Relaxed crystal structures

CdSnI6 (R3), relaxed in r2SCAN+rVV10:
{"group": "R3", "cell": {"a": 7.259, "c": 20.342}, "sites": [["Cd", "3a", 0, 0, 0.3333], ["Sn", "3a", 0, 0, 0.6642], ["I", "9b", 0.6693, 0.0135, 0.0812], ["I", "9b", 0.3482, 0.0074, 0.9145]]}

CdZrSnS4 (Imma), relaxed in r2SCAN+rVV10:
{"group": "Imma", "cell": {"a": 7.672, "b": 7.634, "c": 11.436}, "sites": [["Zr", "4a", 0, 0, 0], ["Sn", "4d", 0.25, 0.25, 0.75], ["Cd", "4e", 0, 0.25, 0.3699], ["S", "8h", 0, 0.0048, 0.2211], ["S", "8i", 0.2323, 0.25, -0.0073]]}

CdTiSnS4Cl2 (P3m1), relaxed in r2SCAN+rVV10:
{"group": "P3m1", "cell": {"a": 3.605, "c": 17.837}, "sites": [["Ti", "1a", 0, 0, 0], ["S", "1b", "1/3", "2/3", 0.0743], ["S", "1c", "2/3", "1/3", 0.9258], ["Sn", "1a", 0, 0, 0.325], ["S", "1c", "2/3", "1/3", 0.2418], ["S", "1b", "1/3", "2/3", 0.4082], ["Cd", "1a", 0, 0, 0.6687], ["Cl", "1c", "2/3", "1/3", 0.5813], ["Cl", "1b", "1/3", "2/3", 0.756]]}

CdTiSnSe4Br2 (P3m1), relaxed in r2SCAN+rVV10:
{"group": "P3m1", "cell": {"a": 3.764, "c": 18.838}, "sites": [["Ti", "1a", 0, 0, 0], ["Se", "1b", "1/3", "2/3", 0.076], ["Se", "1c", "2/3", "1/3", 0.9242], ["Sn", "1a", 0, 0, 0.3227], ["Se", "1c", "2/3", "1/3", 0.238], ["Se", "1b", "1/3", "2/3", 0.4074], ["Cd", "1a", 0, 0, 0.6675], ["Br", "1c", "2/3", "1/3", 0.5785], ["Br", "1b", "1/3", "2/3", 0.7564]]}

Cs4HgCdSn2 (C2/m), relaxed in r2SCAN+rVV10:
{"group": "C2/m", "cell": {"a": 8.588, "b": 11.906, "c": 6.995, "beta": 90.1}, "sites": [["Cs", "8j", 0.6536, 0.1677, 0.2521], ["Cd", "2a", 0, 0, 0], ["Hg", "2c", 0, 0, 0.5], ["Sn", "4i", 0.2483, 0, 0.2497]]}

Cs4AgCdSnSb (Cm), relaxed in r2SCAN+rVV10:
{"group": "Cm", "cell": {"a": 8.671, "b": 11.735, "c": 6.714, "beta": 90.89}, "sites": [["Cs", "4b", 0.653, 0.1654, 0.252], ["Cs", "4b", 0.3563, 0.1736, 0.7452], ["Cd", "2a", 0.0009, 0, -0.0047], ["Ag", "2a", -0.0038, 0, 0.4998], ["Sn", "2a", 0.2414, 0, 0.2541], ["Sb", "2a", 0.7447, 0, 0.7476]]}

Cs2CdSn (P42/m), relaxed in r2SCAN+rVV10:
{"group": "P4_2/m", "cell": {"a": 7.825, "c": 12.122}, "sites": [["Cs", "8k", 0.2179, 0.6824, 0.1689], ["Cd", "2a", 0, 0, 0], ["Cd", "2d", 0.5, 0, 0], ["Sn", "4j", 0.2524, 0.2473, 0]]}

Cs4HgCdSn2 (P42/m), relaxed in r2SCAN+rVV10:
{"group": "P4_2/m", "cell": {"a": 7.812, "c": 12.127}, "sites": [["Cs", "8k", 0.2162, 0.687, 0.1682], ["Hg", "2a", 0, 0, 0], ["Cd", "2d", 0.5, 0, 0], ["Sn", "4j", 0.2531, 0.2491, 0]]}

Cs4CdZnSn2 (P42/m), relaxed in r2SCAN+rVV10:
{"group": "P4_2/m", "cell": {"a": 7.71, "c": 12.123}, "sites": [["Cs", "8k", 0.2162, 0.687, 0.1676], ["Zn", "2a", 0, 0, 0], ["Cd", "2d", 0.5, 0, 0], ["Sn", "4j", 0.2378, 0.2376, 0]]}

Cs4HgCdSn2 (Pmma), relaxed in r2SCAN+rVV10:
{"group": "Pmma", "cell": {"a": 7.015, "b": 11.904, "c": 8.572}, "sites": [["Cd", "2a", 0, 0, 0], ["Hg", "2d", 0, 0.5, 0.5], ["Sn", "2e", 0.25, 0, 0.2478], ["Sn", "2f", 0.25, 0.5, 0.7486], ["Cs", "4k", 0.25, 0.1685, 0.6502], ["Cs", "4k", 0.25, 0.3332, 0.1578]]}

Cs4HgCdSn2 (P-1), relaxed in r2SCAN+rVV10:
{"group": "P-1", "cell": {"a": 11.702, "b": 11.326, "c": 7.197, "alpha": 64.31, "beta": 74.67, "gamma": 103.46}, "sites": [["Cs", "2i", 0.867, 0.8886, 0.4448], ["Cs", "2i", 0.4111, 0.8299, 0.4563], ["Cs", "2i", 0.9806, 0.4056, 0.3168], ["Cs", "2i", 0.3965, 0.5664, 0.1959], ["Sn", "2i", 0.2541, 0.3777, -0.1228], ["Sn", "2i", 0.7568, 0.1476, -0.0241], ["Cd", "2i", 0.2525, 0.1109, -0.0207], ["Hg", "2i", 1.0068, 0.2398, -0.0632]]}
